Relaxed crystal structures

Zr2TiAl (Fm-3m), relaxed in r2SCAN:
{"group": "Fm-3m", "cell": {"a": 6.855}, "sites": [["Zr", "8c", 0.25, 0.25, 0.25], ["Ti", "4a", 0, 0, 0], ["Al", "4b", 0.5, 0.5, 0.5]]}
